Relaxed surfaces of Ta5Au (Cmmm)

Miller indices refer to the conventional cell with roughly a = 3.4 Å, b = 13.4 Å, c = 4.6 Å. A slab's termination, or an adsorbate's site, needn't be the most stable one. Unless it was free, the lattice is the bulk crystal's, which may come from another functional.

A (010) slab (2 Au and 10 Ta atoms), relaxed in PBEsol with the first 4 atoms held:
12
Lattice="3.4197 0 0 0 4.5766 0 0 0 26.0529" pbc="T T F"
Ta 0 0 11.918
Au 1.71 2.288 11.918
Ta 1.71 0 14.135
Ta 0 2.288 14.149
Ta 1.71 2.288 7.487
Ta 0 0 7.569
Ta 0 2.288 9.642
Ta 1.71 0 9.739
Ta 0 0 16.398
Ta 1.71 2.288 16.418
Ta 1.71 0 18.496
Au 0 2.288 18.589

A (001) slab (3 Au and 15 Ta atoms), relaxed in PBEsol with the first 6 atoms held:
18
Lattice="3.4197 0 0 -1.7098 6.6852 0 0 0 26.3414" pbc="T T F"
Au 1.71 0 12.027
Ta 0 2.231 12.027
Ta 1.71 4.454 12.027
Ta 0 0 14.315
Ta 1.71 2.218 14.315
Ta 0 4.468 14.315
Au 1.71 0 7.47
Ta 0 2.268 7.543
Ta 1.709 4.417 7.543
Ta 0 0 9.674
Ta 1.71 2.23 9.744
Ta 0 4.455 9.744
Au 1.71 0 16.6
Ta 0 2.216 16.598
Ta 1.71 4.469 16.598
Ta 0 0 18.847
Ta 1.71 2.228 18.797
Ta 0 4.457 18.797

A (131) slab (5 Au and 25 Ta atoms), relaxed in PBEsol:
30
Lattice="5.7131 0 0 -2.6427 7.8471 0 0 0 24.2465" pbc="T T F"
Au 4.736 1.365 7.475
Ta -1.675 6.498 7.505
Ta 1.188 6.529 7.497
Ta 1.86 1.316 7.561
Ta 0.18 3.943 7.555
Ta 2.943 3.967 7.551
Ta -2.546 7.82 9.703
Ta 1.028 2.607 9.818
Ta 3.864 2.617 9.785
Ta -0.803 5.231 9.778
Ta 2.044 5.239 9.811
Au 0.334 7.843 9.802
Ta 1.848 1.178 12.114
Ta 4.713 1.174 12.093
Ta 2.842 3.8 12.133
Au -1.833 6.413 12.123
Ta 1.023 6.413 12.123
Ta -0.023 3.804 12.153
Ta 3.662 2.372 14.429
Au 1.713 4.982 14.444
Ta 0.003 7.586 14.436
Ta 0.826 2.361 14.461
Ta -1.12 5.005 14.544
Ta 2.85 7.594 14.469
Ta 1.746 1.011 16.696
Ta 4.51 1.035 16.692
Ta 2.829 3.662 16.686
Ta -1.991 6.327 16.742
Ta 0.859 6.296 16.749
Au -0.046 3.613 16.772

A (151) slab (12 Au and 60 Ta atoms), relaxed in PBEsol:
72
Lattice="5.7131 0 0 -1.1916 19.1409 0 0 0 26.3812" pbc="T T F"
Au 1.409 19.134 7.582
Ta 4.256 19.081 7.696
Ta 0.809 2.488 8.225
Ta 3.787 2.453 8.21
Ta 0.263 12.145 8.284
Ta 3.114 12.055 8.254
Ta 1.989 4.934 8.771
Ta 4.843 5.006 8.775
Ta 4.296 14.528 8.754
Ta 1.424 14.552 8.811
Au -0.152 17.055 9.087
Au 0.123 7.608 9.325
Ta 2.65 17.205 9.273
Ta 2.95 7.498 9.415
Ta 1.301 10.107 9.927
Ta 1.743 0.542 10.044
Ta 4.106 10.114 9.978
Ta 4.645 0.584 10.096
Ta 2.826 3.106 10.656
Ta -0.029 3.153 10.707
Ta -0.596 12.69 10.695
Ta 2.261 12.671 10.68
Ta 1.093 5.702 11.198
Au 3.32 15.261 11.238
Au 3.955 5.632 11.342
Ta 0.45 15.226 11.266
Ta 2.082 8.205 11.905
Ta 4.896 8.201 11.868
Ta 1.502 17.741 11.878
Ta 4.369 17.76 11.865
Ta 0.212 10.695 12.514
Ta 0.784 1.161 12.591
Ta 3.627 1.153 12.612
Ta 3.069 10.726 12.589
Au 1.826 3.738 13.166
Ta 4.673 3.659 13.23
Au 1.245 13.212 13.215
Ta 4.11 13.291 13.151
Ta 0.002 6.224 13.792
Ta -0.556 15.797 13.769
Ta 2.286 15.789 13.79
Ta 2.858 6.255 13.867
Ta 0.989 8.745 14.476
Ta 3.887 8.749 14.513
Ta 0.376 18.35 14.503
Ta 3.223 18.331 14.516
Au 4.828 11.318 15.039
Ta 2.62 1.724 15.116
Au 5.463 1.689 15.143
Ta 1.977 11.247 15.183
Ta 0.81 4.278 15.701
Ta 3.667 4.26 15.686
Ta 0.244 13.844 15.725
Ta 3.099 13.797 15.674
Ta 1.327 16.408 16.337
Ta 4.139 16.366 16.285
Ta 4.677 6.836 16.403
Ta 1.769 6.843 16.454
Ta 0.12 9.452 16.967
Au 2.947 9.341 17.056
Ta -0.771 18.886 17.108
Au 2.031 19.035 17.295
Ta 1.647 2.398 17.57
Ta 4.488 2.421 17.627
Ta 3.941 11.944 17.606
Ta 1.082 12.016 17.61
Ta 2.807 4.805 18.097
Ta -0.044 4.895 18.127
Ta -0.717 14.497 18.171
Ta 2.261 14.461 18.156
Ta 3.336 17.01 18.685
Au 0.47 16.956 18.799
